Relaxed crystal structures

La2CuNbO6 (P21/c), relaxed in r2SCAN:
{"group": "P2_1/n", "cell": {"a": 5.75, "b": 6.364, "c": 7.475, "beta": 88.51}, "sites": [["La", "4e", 0.9883, 0.079, 0.2515], ["Cu", "2c", 0, 0.5, 0], ["Nb", "2b", 0.5, 0, 0], ["O", "4e", 0.6374, 0.2788, 0.0565], ["O", "4e", 0.2024, 0.1424, 0.9537], ["O", "4e", 0.1008, 0.4575, 0.2421]]}

Li3La8CuNb4O24 (P-1), relaxed in r2SCAN:
{"group": "P-1", "cell": {"a": 8.117, "b": 8.09, "c": 7.944, "alpha": 90.27, "beta": 89.72, "gamma": 87.97}, "sites": [["Cu", "1a", 0, 0, 0], ["Li", "1e", 0.5, 0.5, 0], ["Li", "1f", 0.5, 0, 0.5], ["Li", "1g", 0, 0.5, 0.5], ["Nb", "1d", 0.5, 0, 0], ["Nb", "1c", 0, 0.5, 0], ["Nb", "1b", 0, 0, 0.5], ["Nb", "1h", 0.5, 0.5, 0.5], ["La", "2i", 0.2725, 0.2828, 0.2483], ["La", "2i", 0.7706, 0.7821, 0.2492], ["La", "2i", 0.2835, 0.7703, 0.2517], ["La", "2i", 0.7826, 0.2737, 0.253], ["O", "2i", 0.7311, 0.0518, 0.0569], ["O", "2i", 0.2342, 0.5523, 0.0506], ["O", "2i", 0.0494, 0.2344, 0.4442], ["O", "2i", 0.5488, 0.7351, 0.4489], ["O", "2i", 0.4483, 0.2376, 0.954], ["O", "2i", 0.9467, 0.7361, 0.9526], ["O", "2i", 0.2366, 0.951, 0.5483], ["O", "2i", 0.737, 0.4499, 0.5446], ["O", "2i", 0.0323, 0.9316, 0.2609], ["O", "2i", 0.5303, 0.4385, 0.2591], ["O", "2i", 0.4327, 0.0298, 0.2402], ["O", "2i", 0.9371, 0.5321, 0.2409]]}

Ba3HgNb2O9 (P-3m1), relaxed in r2SCAN:
{"group": "P-3m1", "cell": {"a": 5.917, "c": 7.37}, "sites": [["Ba", "1a", 0, 0, 0], ["Ba", "2d", "1/3", "2/3", 0.6691], ["Hg", "1b", 0, 0, 0.5], ["Nb", "2d", "1/3", "2/3", 0.1663], ["O", "3e", 0.5, 0, 0], ["O", "6i", 0.1777, 0.8223, 0.3083]]}

Na3CuTa3NbO12 (R3), relaxed in r2SCAN:
{"group": "R3", "cell": {"a": 5.407, "c": 27.448}, "sites": [["Cu", "3a", 0, 0, 0.0107], ["Na", "3a", 0, 0, 0.2514], ["Na", "3a", 0, 0, 0.5028], ["Na", "3a", 0, 0, 0.7537], ["Ta", "3a", 0, 0, 0.1325], ["Ta", "3a", 0, 0, 0.3824], ["Ta", "3a", 0, 0, 0.8832], ["Nb", "3a", 0, 0, 0.6326], ["O", "9b", 0.0569, 0.7219, 0.3461], ["O", "9b", 0.0959, 0.3417, 0.0963], ["O", "9b", 0.0907, 0.3316, 0.5951], ["O", "9b", 0.0977, 0.7604, 0.8458]]}

Na3La8CuNb4O24 (P-1), relaxed in r2SCAN:
{"group": "P-1", "cell": {"a": 8.247, "b": 8.23, "c": 8.091, "alpha": 90.47, "beta": 89.28, "gamma": 87.08}, "sites": [["Cu", "1a", 0, 0, 0], ["Na", "1e", 0.5, 0.5, 0], ["Na", "1f", 0.5, 0, 0.5], ["Na", "1g", 0, 0.5, 0.5], ["Nb", "1d", 0.5, 0, 0], ["Nb", "1c", 0, 0.5, 0], ["Nb", "1b", 0, 0, 0.5], ["Nb", "1h", 0.5, 0.5, 0.5], ["La", "2i", 0.2723, 0.2874, 0.2472], ["La", "2i", 0.7742, 0.7887, 0.2434], ["La", "2i", 0.2864, 0.7739, 0.2528], ["La", "2i", 0.7894, 0.2699, 0.2517], ["O", "2i", 0.7262, 0.054, 0.0634], ["O", "2i", 0.2238, 0.5543, 0.0674], ["O", "2i", 0.0559, 0.2251, 0.4382], ["O", "2i", 0.5556, 0.7233, 0.4292], ["O", "2i", 0.4441, 0.2309, 0.9493], ["O", "2i", 0.9448, 0.7338, 0.9512], ["O", "2i", 0.2306, 0.9421, 0.5485], ["O", "2i", 0.7302, 0.4445, 0.5535], ["O", "2i", 0.0315, 0.9264, 0.2638], ["O", "2i", 0.5335, 0.4132, 0.2705], ["O", "2i", 0.4195, 0.0331, 0.2311], ["O", "2i", 0.9176, 0.5314, 0.2303]]}

Ba4Ce2BiNbO12 (R-3), relaxed in r2SCAN:
{"group": "R-3", "cell": {"a": 6.179, "c": 29.982}, "sites": [["Bi", "3a", 0, 0, 0], ["Nb", "3b", 0, 0, 0.5], ["Ce", "6c", 0, 0, 0.2474], ["Ba", "6c", 0, 0, 0.1237], ["Ba", "6c", 0, 0, 0.3768], ["O", "18f", 0.3393, 0.2366, 0.0462], ["O", "18f", 0.5411, 0.5706, 0.1289]]}
